Relaxed surfaces of Tl2PbCr2O8 (R-3m)

Miller indices refer to the conventional cell with roughly a = 5.7 Å, c = 21.4 Å. A slab's termination, or an adsorbate's site, needn't be the most stable one. Unless it was free, the lattice is the bulk crystal's, which may come from another functional.

A (11-20) slab (8 Cr, 32 O, 4 Pb and 8 Tl atoms), relaxed in r2SCAN+rVV10 with the first 22 atoms held:
52
Lattice="7.8922 0 0 3.7893 8.9615 0 0 0 25.6571" pbc="T T F"
Pb 0 0 11.406
Tl 3.907 1.789 11.406
O 1.019 2.364 11.406
O 6.292 2.881 11.406
Cr 7.769 3.557 11.406
Cr 3.912 5.405 11.406
O 5.389 6.081 11.406
O 10.662 6.597 11.406
Tl 7.774 7.173 11.406
O 3.744 4.47 12.757
O 7.937 4.492 12.757
O 2.097 0.011 12.9
O 9.585 8.95 12.9
Cr 5.964 0.924 14.251
O 7.441 1.6 14.251
O 4.822 2.116 14.251
Tl 1.934 2.692 14.251
Pb 5.841 4.481 14.251
Tl 9.748 6.27 14.251
O 6.86 6.845 14.251
O 4.241 7.361 14.251
Cr 5.718 8.038 14.251
O 5.726 0.208 7.126
O 5.955 8.754 7.126
O 7.131 2.247 8.207
O 4.55 6.714 8.207
Tl 1.879 2.195 8.341
Tl 9.802 6.766 8.341
Cr 5.908 1.158 8.404
Cr 5.773 7.804 8.404
O 4.569 2.085 8.695
O 7.112 6.877 8.695
Pb 5.841 4.481 8.817
O 6.186 0.137 9.713
O 5.495 8.824 9.713
O 3.771 4.435 10.073
O 7.911 4.526 10.073
O 2.07 0.046 15.585
O 9.611 8.916 15.585
O 7.547 4.344 15.944
O 4.135 4.618 15.944
Pb 0 0 16.84
O 1.272 2.396 16.962
O 10.41 6.565 16.962
Tl 3.962 2.286 17.316
Cr 7.824 3.323 17.253
Cr 3.857 5.638 17.253
Tl 7.72 6.676 17.316
O 6.602 2.234 17.45
O 5.08 6.728 17.45
O 8.007 4.273 18.531
O 3.675 4.689 18.531

A (11-20) slab (12 Cr, 48 O, 6 Pb and 12 Tl atoms), relaxed in r2SCAN+rVV10 with the first 30 atoms held:
78
Lattice="7.8922 0 0 3.7893 8.9615 0 0 0 31.3475" pbc="T T F"
O 3.744 4.47 12.757
O 7.937 4.492 12.757
O 2.097 0.011 12.9
O 9.585 8.95 12.9
Cr 5.964 0.924 14.251
O 7.441 1.6 14.251
O 4.822 2.116 14.251
Tl 1.934 2.692 14.251
Pb 5.841 4.481 14.251
Tl 9.748 6.27 14.251
O 6.86 6.845 14.251
O 4.241 7.361 14.251
Cr 5.718 8.038 14.251
O 2.097 0.011 15.602
O 9.585 8.95 15.602
O 3.744 4.47 15.746
O 7.937 4.492 15.746
Pb 0 0 17.096
Tl 3.907 1.789 17.096
O 1.019 2.364 17.096
O 6.292 2.881 17.096
Cr 7.769 3.557 17.096
Cr 3.912 5.405 17.096
O 5.389 6.081 17.096
O 10.662 6.597 17.096
Tl 7.774 7.173 17.096
O 3.744 4.47 18.447
O 7.937 4.492 18.447
O 2.097 0.011 18.591
O 9.585 8.95 18.591
O 5.769 0.247 7.136
O 5.913 8.714 7.136
Tl 1.892 2.185 8.265
O 7.143 2.271 8.274
O 4.539 6.69 8.274
Tl 9.789 6.777 8.265
Cr 5.926 1.171 8.435
Cr 5.755 7.79 8.435
O 4.567 2.068 8.729
O 7.114 6.893 8.729
Pb 5.841 4.481 9.031
O 6.192 0.13 9.733
O 5.489 8.832 9.733
O 3.507 4.337 10.09
O 8.175 4.625 10.09
O 6.314 3.084 11.136
O 5.367 5.877 11.136
Pb 0 0 11.429
Tl 3.918 1.773 11.369
O 1.018 2.367 11.387
Cr 7.857 3.63 11.35
Cr 3.824 5.332 11.35
O 10.663 6.595 11.387
Tl 7.764 7.188 11.369
Pb 5.841 4.481 19.919
Cr 5.875 0.851 19.997
O 4.823 2.114 19.96
Tl 1.923 2.708 19.979
Tl 9.758 6.254 19.979
O 6.859 6.847 19.96
Cr 5.806 8.111 19.997
O 7.418 1.396 20.211
O 4.263 7.565 20.211
O 2.334 0.144 21.258
O 9.347 8.817 21.258
O 7.541 4.351 21.614
O 4.141 4.61 21.614
Pb 0 0 22.316
O 1.273 2.413 22.619
O 10.408 6.549 22.619
Cr 7.807 3.309 22.912
Cr 3.875 5.652 22.912
O 6.59 2.21 23.073
Tl 3.949 2.296 23.083
Tl 7.733 6.665 23.083
O 5.091 6.752 23.073
O 7.964 4.234 24.212
O 3.717 4.728 24.212
